Relaxed structures from a DFT study of a free-standing (010) film of 6 cation layers cut from polar orthorhombic (Pca21) HfO2; polar axis c, with 3 H2O taken up on each face per 26 Å² cell

They can include metastable forms, forms that only their symmetry keeps from distorting, and reference structures, such as a clean host or a free molecule. Many lattices were held, and may come from another functional. Learned potentials proposed many of the starting structures, and made any amorphous part.

A film (12 H, 12 Hf and 30 O atoms), relaxed in r2SCAN+rVV10:
54
Lattice="5.0381 0 0 0 5.2247 0 0 0 34" pbc="T T F"
H 1.015 2.58 6.987
O 0.581 1.947 7.566
H 4.873 2.455 7.992
H 1.274 0.041 8.31
H 2.98 3.644 8.758
O 3.81 3.196 9.035
O 1.573 4.681 9.02
H 1.406 2.113 9.136
H 3.921 0.09 9.22
O 4.219 0.574 9.999
O 1.612 1.975 10.086
Hf 1.092 0.082 10.879
Hf 3.594 2.383 10.863
O 4.91 3.77 11.782
O 2.401 3.931 11.782
O 2.385 1.199 12.244
O 4.902 1.269 12.238
Hf 1.147 2.711 13.158
Hf 3.673 4.985 13.166
O 3.019 3.207 14.114
O 0.503 4.487 14.115
O 3.026 0.597 14.897
O 0.504 1.874 14.89
Hf 1.164 0.106 15.848
Hf 3.682 2.371 15.848
O 4.94 3.785 16.794
O 2.42 3.917 16.794
O 4.941 1.173 17.223
O 2.42 1.304 17.223
Hf 1.165 2.72 18.168
Hf 3.683 4.984 18.17
O 3.028 3.212 19.12
O 0.506 4.489 19.127
O 3.022 0.598 19.903
O 0.505 1.878 19.902
Hf 1.15 0.103 20.858
Hf 3.676 2.378 20.851
O 2.389 3.817 21.773
O 4.905 3.887 21.779
O 4.914 1.164 22.236
O 2.404 1.325 22.235
Hf 1.096 2.702 23.138
Hf 3.598 5.002 23.154
O 1.615 4.597 23.93
O 4.224 3.195 24.02
H 3.925 2.705 24.794
H 1.408 4.735 24.879
O 3.813 0.595 24.981
O 1.578 2.081 24.999
H 2.983 1.042 25.258
H 1.284 2.67 25.708
H 4.886 5.09 26.027
O 0.598 4.589 26.453
H 1.041 0.007 27.013

A film (12 H, 12 Hf and 30 O atoms), relaxed in r2SCAN+rVV10:
54
Lattice="5.0381 0 0 0 5.2247 0 0 0 33.5" pbc="T T F"
H 1.054 2.598 6.992
O 0.63 1.979 7.592
H 4.93 2.496 8.02
H 1.335 0.092 8.336
H 3.05 3.7 8.784
O 1.641 4.737 9.047
O 3.881 3.255 9.061
H 3.99 0.149 9.247
H 1.475 2.17 9.162
O 4.288 0.633 10.025
O 1.682 2.034 10.111
Hf 1.162 0.141 10.904
Hf 3.664 2.441 10.89
O 4.98 3.829 11.808
O 2.471 3.989 11.808
O 2.455 1.257 12.27
O 4.972 1.328 12.264
Hf 1.218 2.769 13.184
Hf 3.744 5.044 13.192
O 3.09 3.266 14.14
O 0.575 4.546 14.14
O 3.098 0.656 14.922
O 0.576 1.932 14.916
Hf 1.236 0.164 15.873
Hf 3.754 2.429 15.873
O 5.013 3.842 16.819
O 2.493 3.975 16.82
O 5.013 1.231 17.248
O 2.492 1.363 17.247
Hf 1.237 2.776 18.194
Hf 3.755 5.041 18.194
O 3.099 3.27 19.147
O 0.576 4.546 19.151
O 3.093 0.658 19.924
O 0.576 1.938 19.929
Hf 1.223 0.158 20.88
Hf 3.746 2.433 20.878
O 2.456 3.875 21.793
O 4.973 3.944 21.812
O 4.991 1.214 22.26
O 2.475 1.372 22.257
Hf 1.168 2.757 23.164
Hf 3.67 5.058 23.182
O 4.248 3.211 24.007
O 1.742 4.593 24.007
H 3.976 2.777 24.822
O 3.999 0.616 25.022
O 1.513 2.058 25.027
H 1.56 4.679 24.981
H 0.821 1.451 25.337
H 3.18 0.964 25.417
H 0.052 4.778 26.241
H 1.005 3.553 26.379
O 0.952 4.515 26.508

A film (12 H, 12 Hf and 30 O atoms), relaxed in r2SCAN+rVV10:
54
Lattice="5.0381 0 0 0 5.2247 0 0 0 33" pbc="T T F"
O 0.951 1.934 7.011
H 1.003 0.973 7.139
H 0.05 2.197 7.277
H 3.173 3.604 8.108
H 0.811 4.093 8.191
H 1.551 2.096 8.545
O 3.99 3.253 8.504
O 1.501 4.701 8.5
H 3.966 0.202 8.701
O 4.235 0.627 9.522
O 1.73 2.011 9.52
Hf 3.659 2.475 10.345
Hf 1.156 0.174 10.363
O 4.979 3.855 11.269
O 2.462 4.013 11.273
O 2.445 1.291 11.735
O 4.962 1.36 11.716
Hf 1.21 2.798 12.65
Hf 3.734 5.073 12.652
O 3.079 3.299 13.607
O 0.562 4.577 13.603
O 3.085 0.685 14.383
O 0.562 1.96 14.38
Hf 1.224 0.191 15.338
Hf 3.742 2.456 15.338
O 5 3.869 16.286
O 2.479 4.003 16.287
O 5 1.257 16.714
O 2.479 1.39 16.712
Hf 1.224 2.803 17.662
Hf 3.742 5.068 17.662
O 3.085 3.298 18.616
O 0.562 4.572 18.62
O 3.079 0.687 19.392
O 0.562 1.964 19.397
Hf 1.211 0.186 20.349
Hf 3.734 2.461 20.348
O 2.445 3.904 21.265
O 4.962 3.972 21.283
O 4.98 1.243 21.73
O 2.463 1.401 21.727
Hf 1.157 2.786 22.636
Hf 3.66 5.087 22.654
O 4.236 3.239 23.478
O 1.731 4.623 23.48
H 3.967 2.815 24.299
O 3.991 0.641 24.496
O 1.502 2.089 24.5
H 1.552 4.709 24.454
H 0.811 1.481 24.809
H 3.174 0.991 24.892
H 0.051 4.808 25.723
H 1.005 3.584 25.86
O 0.952 4.545 25.989
